Relaxed point defects in ZnP2 (P43212)

Each is one defect in a periodic cell, named by the atoms that it adds and removes. Nearby atoms may have rearranged, and its site needn't be the most stable one. Unless it was free, the lattice is the bulk crystal's, which may come from another functional.

S in place of one P atom (P63SZn32, charge -1), relaxed in r2SCAN:
96
Lattice="10.1184 0 0 0 10.1184 0 0 0 18.4323" pbc="T T T"
Zn 3.228 5.884 0.943
Zn 3.219 0.784 0.954
Zn 8.271 0.788 0.965
P 1.536 4.208 1.036
Zn 8.272 5.844 0.955
P 6.579 4.15 1.103
P 1.524 9.205 1.112
P 6.579 9.205 1.115
P 2.423 2.629 2.205
P 7.487 2.578 2.307
P 4.956 5.03 2.31
P 10.027 5.027 2.311
P 2.44 7.645 2.31
P 7.508 7.648 2.31
P 4.948 10.062 2.347
P 10.025 10.092 2.344
P 4.019 3.448 3.515
P 9.135 3.443 3.504
P 4.071 8.479 3.548
P 9.129 8.524 3.545
Zn 0.728 1.793 3.649
Zn 5.696 1.761 3.693
Zn 0.688 6.81 3.687
Zn 5.755 6.792 3.673
P 2.287 1.303 5.249
Zn 8.377 4.348 5.534
Zn 3.317 4.446 5.544
Zn 3.295 9.394 5.586
Zn 8.312 9.385 5.597
P 6.647 0.975 5.709
P 6.68 6.038 5.702
P 1.594 6.069 5.723
P 5.113 0.045 6.935
P 7.539 2.599 6.916
P 2.581 2.66 6.858
P 0.047 5.084 6.91
P 5.118 5.148 6.895
P 7.546 7.625 6.954
P 2.428 7.683 6.966
S 10.038 10.08 7.055
P 0.928 3.441 8.098
P 5.987 3.513 8.127
P 0.808 8.529 8.181
P 5.989 8.553 8.153
Zn 4.275 1.83 8.261
Zn 9.307 1.825 8.294
Zn 9.314 6.795 8.29
Zn 4.257 6.89 8.269
Zn 1.806 4.245 10.12
Zn 6.875 4.259 10.164
Zn 1.801 9.334 10.153
Zn 6.892 9.316 10.167
P 3.508 0.914 10.299
P 8.569 0.905 10.331
P 8.563 5.948 10.333
P 3.505 5.956 10.299
P 5.131 0.034 11.533
P 2.6 2.473 11.509
P 7.657 2.47 11.523
P 0.083 5.084 11.539
P 5.124 5.093 11.541
P 2.595 7.524 11.493
P 7.66 7.521 11.525
P 0.074 0.039 11.56
P 0.979 1.608 12.748
P 6.026 1.6 12.739
P 0.977 6.659 12.733
P 6.022 6.661 12.743
Zn 4.342 3.305 12.897
Zn 9.407 3.306 12.898
Zn 4.334 8.364 12.882
Zn 9.407 8.357 12.901
Zn 1.735 0.695 14.773
Zn 6.795 0.697 14.765
Zn 1.739 5.76 14.763
Zn 6.784 5.759 14.771
P 3.433 4.066 14.926
P 8.484 4.068 14.918
P 3.431 9.125 14.916
P 8.496 9.127 14.925
P 4.998 4.967 16.125
P 10.053 4.973 16.105
P 5.002 10.023 16.113
P 10.058 10.03 16.128
P 2.568 2.438 16.152
P 7.619 2.443 16.153
P 2.563 7.506 16.151
P 7.623 7.505 16.155
P 4.131 1.524 17.347
P 4.133 6.604 17.341
P 9.186 6.59 17.348
P 9.186 1.539 17.355
Zn 0.768 3.236 17.488
Zn 5.828 3.224 17.517
Zn 0.77 8.285 17.519
Zn 5.834 8.29 17.514

S in place of one P atom (P63SZn32, atomic moments summing to 0.5 μB), loosely relaxed in r2SCAN:
96
Lattice="10.1184 0 0 0 10.1184 0 0 0 18.4323" pbc="T T T"
Zn 3.226 0.779 0.944
Zn 8.278 0.783 0.948
Zn 8.278 5.849 0.946
Zn 3.223 5.852 0.944
P 6.584 4.149 1.084
P 1.53 4.166 1.069
P 1.531 9.203 1.094
P 6.589 9.199 1.1
P 2.446 2.602 2.253
P 7.493 2.585 2.285
P 4.97 5.02 2.32
P 10.026 5.023 2.314
P 2.444 7.641 2.294
P 7.509 7.648 2.309
P 4.967 10.071 2.33
P 10.031 10.081 2.325
P 4.057 3.454 3.512
P 9.124 3.451 3.504
P 4.071 8.498 3.523
P 9.142 8.516 3.535
Zn 0.707 1.786 3.631
Zn 5.745 1.754 3.678
Zn 0.703 6.806 3.677
Zn 5.759 6.804 3.681
P 1.804 1.108 5.55
Zn 3.313 4.396 5.537
Zn 8.373 4.351 5.536
Zn 3.319 9.439 5.545
Zn 8.293 9.375 5.556
P 6.662 0.986 5.71
P 6.668 6.031 5.705
P 1.605 6.059 5.709
P 5.109 0.068 6.916
P 2.523 2.627 6.891
P 7.545 2.607 6.924
P 0.048 5.114 6.9
P 5.1 5.14 6.901
P 7.531 7.639 6.947
P 2.447 7.696 6.936
S 10.063 10.094 7.043
P 0.931 3.493 8.117
P 5.982 3.515 8.13
P 5.973 8.567 8.142
P 0.857 8.525 8.182
Zn 4.279 1.829 8.269
Zn 9.311 1.868 8.327
Zn 9.308 6.824 8.285
Zn 4.257 6.893 8.274
Zn 1.821 4.262 10.155
Zn 6.883 4.267 10.165
Zn 1.823 9.337 10.172
Zn 6.886 9.325 10.165
P 3.517 0.915 10.299
P 8.573 0.906 10.33
P 3.513 5.966 10.305
P 8.57 5.959 10.325
P 5.136 0.041 11.536
P 2.608 2.472 11.508
P 7.661 2.475 11.519
P 0.082 5.093 11.543
P 5.134 5.097 11.539
P 2.607 7.53 11.506
P 7.664 7.532 11.513
P 0.081 0.04 11.554
P 0.983 1.612 12.741
P 6.033 1.606 12.74
P 0.981 6.666 12.734
P 6.033 6.667 12.735
Zn 4.348 3.307 12.896
Zn 9.409 3.307 12.899
Zn 4.35 8.37 12.894
Zn 9.409 8.361 12.898
Zn 1.742 0.697 14.765
Zn 6.802 0.699 14.764
Zn 1.744 5.76 14.762
Zn 6.795 5.758 14.761
P 3.436 4.067 14.922
P 8.491 4.069 14.92
P 3.436 9.125 14.922
P 8.498 9.127 14.922
P 2.571 2.44 16.149
P 7.63 2.443 16.15
P 5.003 4.971 16.115
P 10.062 4.973 16.108
P 7.628 7.502 16.146
P 5.008 10.027 16.113
P 10.064 10.031 16.117
P 2.57 7.502 16.152
P 4.135 1.528 17.344
P 9.194 1.534 17.349
P 4.135 6.593 17.347
P 9.19 6.591 17.343
Zn 0.773 3.23 17.487
Zn 5.83 3.224 17.493
Zn 0.771 8.284 17.498
Zn 5.836 8.283 17.497

S in place of one P atom (P127SZn64, charge +1), relaxed in r2SCAN:
192
Lattice="10.1184 10.1184 0 -10.1184 10.1184 0 0 0 18.4323" pbc="T T T"
Zn -1.828 5.846 0.936
Zn 3.231 5.838 0.94
Zn -6.881 10.904 0.94
Zn -1.825 10.9 0.938
Zn 3.23 10.899 0.936
Zn 8.283 10.905 0.933
Zn -1.827 15.957 0.938
Zn 3.233 15.955 0.935
P 1.535 4.14 1.096
P -3.525 4.151 1.088
P -8.576 9.207 1.086
P -3.52 9.205 1.092
P 1.536 9.204 1.092
P 6.597 9.203 1.096
P -3.522 14.264 1.095
P 1.54 14.26 1.09
P 2.444 2.575 2.296
P -0.083 5.018 2.322
P 4.974 5.011 2.327
P -2.615 7.637 2.285
P 2.443 7.636 2.283
P 7.5 7.635 2.292
P -5.14 10.075 2.326
P -0.084 10.072 2.325
P 4.973 10.068 2.324
P 10.034 10.071 2.311
P -2.614 12.694 2.284
P 2.443 12.693 2.284
P 7.499 12.701 2.279
P -0.085 15.125 2.319
P 4.973 15.134 2.325
P 2.448 17.757 2.279
P -1.004 3.456 3.512
P -6.051 8.502 3.512
P -0.991 8.502 3.516
P 4.064 8.502 3.516
P -6.045 13.557 3.519
P -0.991 13.558 3.514
P 4.065 13.563 3.513
P -0.972 18.614 3.504
Zn 0.665 1.759 3.641
Zn -4.353 6.81 3.67
Zn 0.705 6.814 3.673
Zn 5.753 6.807 3.678
Zn -4.348 11.867 3.674
Zn 0.704 11.865 3.674
Zn 5.756 11.874 3.657
Zn 0.718 16.91 3.656
Zn -1.751 4.386 5.529
Zn 3.311 4.354 5.535
Zn -6.78 9.418 5.541
Zn -1.745 9.418 5.537
Zn 3.299 9.416 5.536
Zn 8.247 9.38 5.462
Zn -1.752 14.468 5.536
Zn 3.311 14.467 5.539
P -3.448 6.062 5.701
P 1.619 6.051 5.699
P -8.506 11.124 5.688
P -3.439 11.113 5.699
P 1.614 11.112 5.701
P 6.66 11.125 5.702
P -3.447 16.163 5.701
P 1.61 16.162 5.694
P -2.579 2.634 6.913
P 2.472 2.597 6.95
P -5.015 5.146 6.886
P 5.101 5.142 6.897
P 0.044 5.157 6.885
P -7.644 7.675 6.926
P -2.578 7.682 6.931
P 2.481 7.677 6.933
P 7.54 7.675 6.938
S -10.034 10.198 6.886
P -5.007 10.212 6.895
P 0.047 10.203 6.891
P 5.099 10.201 6.894
P -2.575 12.733 6.932
P 2.482 12.734 6.932
P 0.045 15.257 6.889
P 0.911 3.537 8.122
P -4.141 8.589 8.127
P 0.913 8.583 8.124
P 5.965 8.579 8.125
P -4.141 13.642 8.125
P 0.912 13.636 8.124
P 5.971 13.643 8.124
P 0.942 18.66 8.148
Zn -0.836 1.937 8.345
Zn -5.818 6.89 8.289
Zn -0.785 6.898 8.28
Zn 4.266 6.885 8.279
Zn -5.821 11.946 8.287
Zn -0.783 11.941 8.279
Zn 4.27 11.947 8.281
Zn -0.799 16.98 8.276
Zn -3.229 4.283 10.157
Zn 1.83 4.285 10.166
Zn -3.227 9.341 10.161
Zn 1.825 9.333 10.158
Zn 6.872 9.32 10.159
Zn -8.269 9.363 10.171
Zn -3.232 14.388 10.161
Zn 1.824 14.387 10.156
P -1.538 5.976 10.307
P 3.522 5.974 10.31
P -6.587 11.042 10.313
P -1.535 11.032 10.31
P 3.518 11.029 10.308
P 8.579 11.009 10.312
P -1.539 16.089 10.314
P 3.517 16.085 10.302
P -2.441 2.478 11.493
P -4.976 5.104 11.537
P 0.082 5.107 11.541
P -7.504 7.54 11.489
P -2.445 7.543 11.501
P 2.615 7.541 11.503
P -10.027 10.163 11.545
P -4.972 10.166 11.544
P 0.085 10.163 11.542
P 5.141 10.163 11.54
P -7.501 12.607 11.503
P -2.44 12.6 11.504
P 2.616 12.599 11.501
P -4.973 15.224 11.54
P 0.085 15.221 11.54
P -2.444 17.66 11.504
P 0.995 1.619 12.733
P -4.07 6.675 12.728
P 0.991 6.675 12.733
P 6.052 6.674 12.733
P -4.065 11.736 12.733
P 0.994 11.732 12.731
P 6.054 11.732 12.726
P 0.994 16.793 12.726
Zn -0.705 3.31 12.893
Zn -5.764 8.371 12.894
Zn -0.705 8.369 12.895
Zn 4.354 8.366 12.895
Zn -5.758 13.432 12.898
Zn -0.701 13.423 12.897
Zn 4.354 13.425 12.892
Zn -0.702 18.48 12.896
Zn -3.309 5.765 14.757
Zn 1.751 5.765 14.759
Zn -8.365 10.824 14.762
Zn -3.306 10.824 14.76
Zn 1.752 10.821 14.758
Zn 6.81 10.823 14.757
Zn -3.308 15.881 14.76
Zn 1.754 15.882 14.757
P -1.616 4.069 14.917
P 3.444 4.07 14.92
P -6.675 9.128 14.92
P -1.616 9.128 14.919
P 3.444 9.125 14.919
P 8.503 9.127 14.917
P -1.615 14.187 14.919
P 3.444 14.185 14.917
P -0.046 4.976 16.108
P -2.482 7.504 16.148
P -5.105 10.037 16.109
P -0.045 10.036 16.107
P 5.014 10.035 16.107
P 2.578 12.562 16.147
P 7.635 12.564 16.147
P -5.105 15.095 16.109
P -0.044 15.095 16.107
P 5.014 15.095 16.105
P -2.481 17.623 16.149
P 2.578 17.622 16.149
P -0.047 20.155 16.106
P 2.577 7.504 16.151
P -7.54 12.565 16.15
P -2.481 12.564 16.15
P -0.915 1.539 17.339
P -5.972 6.597 17.34
P -0.914 6.599 17.339
P 4.144 6.596 17.343
P -5.972 11.659 17.342
P -0.912 11.657 17.34
P 4.146 11.656 17.34
P -0.913 16.716 17.34
Zn 0.78 3.232 17.491
Zn -4.277 8.292 17.492
Zn 0.781 8.292 17.491
Zn 5.841 8.29 17.491
Zn 0.783 13.349 17.49
Zn -4.275 13.353 17.492
Zn 5.838 13.351 17.49
Zn 0.78 18.41 17.488

S in place of one P atom (P63SZn32, charge +1), loosely relaxed in HSE06:
96
Lattice="10.1184 0 0 0 10.1184 0 0 0 18.4323" pbc="T T T"
Zn 3.2 0.775 0.918
Zn 8.256 0.779 0.913
Zn 3.197 5.828 0.916
Zn 8.256 5.839 0.917
P 1.51 4.127 1.11
P 6.565 4.142 1.106
P 1.511 9.197 1.104
P 6.574 9.195 1.111
P 2.431 2.573 2.299
P 7.485 2.583 2.282
P 4.95 5.011 2.318
P 10.01 5.005 2.31
P 2.427 7.637 2.284
P 7.49 7.64 2.3
P 4.955 10.067 2.316
P 10.015 10.074 2.311
P 4.048 3.448 3.503
P 9.097 3.453 3.497
P 4.043 8.505 3.493
P 9.125 8.507 3.494
Zn 0.651 1.762 3.658
Zn 5.73 1.756 3.659
Zn 0.68 6.797 3.662
Zn 5.727 6.81 3.674
Zn 3.309 4.38 5.528
Zn 8.361 4.398 5.517
Zn 3.328 9.44 5.526
Zn 8.244 9.414 5.464
P 1.602 1.012 5.713
P 6.654 1.032 5.709
P 1.606 6.067 5.705
P 6.664 6.076 5.711
S 0.091 0.086 6.899
P 5.105 0.118 6.901
P 2.462 2.613 6.94
P 7.53 2.645 6.906
P 0.045 5.17 6.889
P 5.106 5.168 6.898
P 2.472 7.689 6.918
P 7.528 7.695 6.93
P 0.907 3.552 8.107
P 5.982 3.555 8.111
P 0.947 8.572 8.126
P 5.976 8.621 8.111
Zn 4.292 1.865 8.304
Zn 9.281 1.938 8.34
Zn 4.299 6.923 8.303
Zn 9.314 6.906 8.289
Zn 1.86 4.281 10.15
Zn 6.922 4.285 10.148
Zn 6.915 9.329 10.152
Zn 1.878 9.366 10.163
P 3.558 0.928 10.325
P 8.609 0.897 10.323
P 3.547 5.977 10.315
P 8.607 5.982 10.324
P 0.112 0.047 11.537
P 5.169 0.05 11.535
P 2.634 2.483 11.506
P 7.696 2.472 11.495
P 0.105 5.109 11.531
P 5.166 5.11 11.528
P 2.629 7.536 11.495
P 7.691 7.537 11.51
P 1.019 1.609 12.716
P 6.08 1.61 12.713
P 1.017 6.668 12.712
P 6.071 6.666 12.715
Zn 4.392 3.309 12.9
Zn 9.447 3.304 12.899
Zn 4.386 8.366 12.9
Zn 9.448 8.361 12.904
Zn 1.756 0.672 14.755
Zn 6.813 0.672 14.753
Zn 1.755 5.731 14.752
Zn 6.812 5.731 14.753
P 3.451 4.046 14.929
P 8.509 4.045 14.928
P 3.451 9.104 14.931
P 8.508 9.105 14.93
P 2.581 2.43 16.14
P 7.638 2.43 16.139
P 5.01 4.954 16.112
P 10.069 4.954 16.112
P 2.58 7.488 16.14
P 7.637 7.489 16.139
P 5.009 10.014 16.115
P 10.069 10.013 16.111
P 4.139 1.514 17.324
P 9.197 1.512 17.319
P 4.138 6.569 17.323
P 9.197 6.572 17.321
Zn 0.775 3.197 17.501
Zn 5.834 3.2 17.502
Zn 0.774 8.257 17.5
Zn 5.835 8.257 17.504

S in place of one P atom (P63SZn32, atomic moments summing to 0.5 μB), relaxed in HSE06:
96
Lattice="10.1184 0 0 0 10.1184 0 0 0 18.4323" pbc="T T T"
Zn 3.198 0.772 0.932
Zn 8.253 0.778 0.937
Zn 8.251 5.849 0.934
Zn 3.199 5.858 0.927
P 6.563 4.145 1.103
P 1.51 4.167 1.082
P 1.505 9.199 1.115
P 6.568 9.195 1.121
P 2.427 2.607 2.253
P 7.48 2.591 2.29
P 4.948 5.013 2.315
P 10.012 5.022 2.309
P 2.428 7.648 2.303
P 7.496 7.653 2.316
P 4.95 10.065 2.332
P 10.017 10.085 2.332
P 4.029 3.459 3.499
P 9.097 3.467 3.492
P 4.049 8.501 3.516
P 9.117 8.529 3.525
Zn 0.676 1.807 3.649
Zn 5.716 1.764 3.682
Zn 0.671 6.813 3.684
Zn 5.729 6.804 3.682
P 1.825 1.141 5.546
Zn 3.308 4.418 5.533
Zn 8.359 4.385 5.528
Zn 3.32 9.46 5.544
Zn 8.287 9.408 5.553
P 6.654 1.012 5.72
P 1.595 6.08 5.722
P 6.654 6.06 5.717
P 5.118 0.085 6.921
P 2.526 2.646 6.897
P 7.536 2.625 6.918
P 0.049 5.128 6.895
P 5.105 5.156 6.905
P 2.435 7.711 6.933
P 7.528 7.654 6.941
S 10.064 10.103 7.034
P 0.931 3.51 8.094
P 5.987 3.54 8.116
P 5.98 8.586 8.128
P 0.849 8.55 8.156
Zn 4.289 1.855 8.289
Zn 9.315 1.874 8.318
Zn 9.307 6.844 8.298
Zn 4.253 6.92 8.286
Zn 1.849 4.263 10.135
Zn 1.845 9.343 10.15
Zn 6.908 4.263 10.159
Zn 6.918 9.323 10.153
P 3.54 0.917 10.318
P 8.598 0.911 10.341
P 3.536 5.97 10.319
P 8.591 5.956 10.342
P 5.155 0.044 11.534
P 2.623 2.468 11.51
P 7.68 2.466 11.526
P 0.101 5.095 11.54
P 5.15 5.104 11.538
P 2.618 7.526 11.502
P 7.683 7.521 11.52
P 0.098 0.045 11.551
P 1.011 1.602 12.73
P 6.059 1.598 12.728
P 1.01 6.656 12.722
P 6.059 6.66 12.726
Zn 4.377 3.3 12.901
Zn 9.442 3.298 12.907
Zn 9.442 8.35 12.904
Zn 4.375 8.359 12.894
Zn 1.748 0.67 14.762
Zn 6.804 0.669 14.76
Zn 1.746 5.731 14.76
Zn 6.798 5.731 14.759
P 3.442 4.042 14.933
P 8.498 4.046 14.931
P 3.445 9.103 14.93
P 8.505 9.103 14.932
P 2.575 2.428 16.148
P 7.633 2.429 16.145
P 4.997 4.953 16.118
P 10.054 4.957 16.114
P 2.576 7.49 16.146
P 7.635 7.49 16.145
P 5.001 10.011 16.118
P 10.059 10.014 16.119
P 4.131 1.507 17.331
P 9.187 1.51 17.333
P 4.134 6.575 17.327
P 9.188 6.572 17.331
Zn 0.763 3.202 17.502
Zn 5.825 3.199 17.508
Zn 0.769 8.26 17.512
Zn 5.834 8.26 17.513

S in place of one P atom (P63SZn32, charge -1), relaxed in HSE06:
96
Lattice="10.1184 0 0 0 10.1184 0 0 0 18.4323" pbc="T T T"
Zn 8.247 5.845 0.947
Zn 3.202 5.893 0.93
Zn 3.193 0.781 0.951
Zn 8.248 0.784 0.96
P 1.515 4.208 1.048
P 6.558 4.146 1.112
P 1.5 9.201 1.127
P 6.556 9.204 1.132
P 2.404 2.638 2.21
P 7.472 2.589 2.31
P 4.934 5.018 2.306
P 10.015 5.028 2.307
P 2.425 7.653 2.317
P 7.495 7.658 2.317
P 10.014 10.094 2.346
P 4.936 10.063 2.353
P 3.996 3.457 3.502
P 9.107 3.463 3.49
P 4.049 8.488 3.536
P 9.106 8.538 3.534
Zn 0.695 1.813 3.67
Zn 5.674 1.775 3.712
Zn 0.661 6.82 3.697
Zn 5.727 6.79 3.676
P 2.285 1.338 5.243
Zn 8.372 4.377 5.533
Zn 3.31 4.459 5.541
Zn 3.266 9.427 5.574
Zn 8.312 9.42 5.592
P 6.641 0.997 5.727
P 1.584 6.089 5.738
P 6.671 6.061 5.714
P 5.112 0.056 6.93
P 7.534 2.613 6.916
P 2.578 2.677 6.859
P 0.053 5.097 6.914
P 5.122 5.162 6.898
P 7.541 7.642 6.945
P 2.415 7.701 6.963
S 10.056 10.102 7.043
P 0.939 3.46 8.084
P 5.993 3.538 8.113
P 5.992 8.572 8.137
P 0.804 8.553 8.161
Zn 9.319 1.845 8.299
Zn 4.281 1.856 8.265
Zn 9.312 6.817 8.3
Zn 4.254 6.915 8.28
Zn 1.837 4.238 10.116
Zn 1.829 9.336 10.136
Zn 6.904 4.252 10.155
Zn 6.923 9.312 10.154
P 3.535 0.916 10.311
P 8.593 0.909 10.346
P 3.529 5.955 10.317
P 8.585 5.945 10.351
P 5.149 0.037 11.529
P 2.618 2.459 11.515
P 7.673 2.458 11.533
P 0.101 5.085 11.541
P 5.143 5.096 11.542
P 2.613 7.516 11.496
P 7.679 7.511 11.53
P 0.091 0.041 11.558
P 1.004 1.598 12.736
P 6.049 1.589 12.73
P 1.007 6.648 12.721
P 6.049 6.653 12.731
Zn 4.37 3.292 12.902
Zn 9.436 3.294 12.907
Zn 9.44 8.343 12.908
Zn 4.366 8.355 12.887
Zn 1.739 0.671 14.767
Zn 6.798 0.667 14.761
Zn 1.74 5.73 14.76
Zn 6.784 5.731 14.765
P 3.437 4.041 14.936
P 8.486 4.045 14.928
P 3.438 9.104 14.923
P 8.503 9.102 14.935
P 7.624 2.428 16.147
P 4.989 4.953 16.124
P 10.043 4.957 16.107
P 2.57 7.494 16.141
P 7.63 7.49 16.149
P 4.993 10.011 16.115
P 10.052 10.016 16.128
P 2.57 2.426 16.153
P 4.125 1.502 17.335
P 9.177 1.513 17.341
P 4.13 6.587 17.321
P 9.182 6.569 17.334
Zn 0.753 3.209 17.502
Zn 5.819 3.2 17.522
Zn 0.766 8.26 17.524
Zn 5.832 8.269 17.522
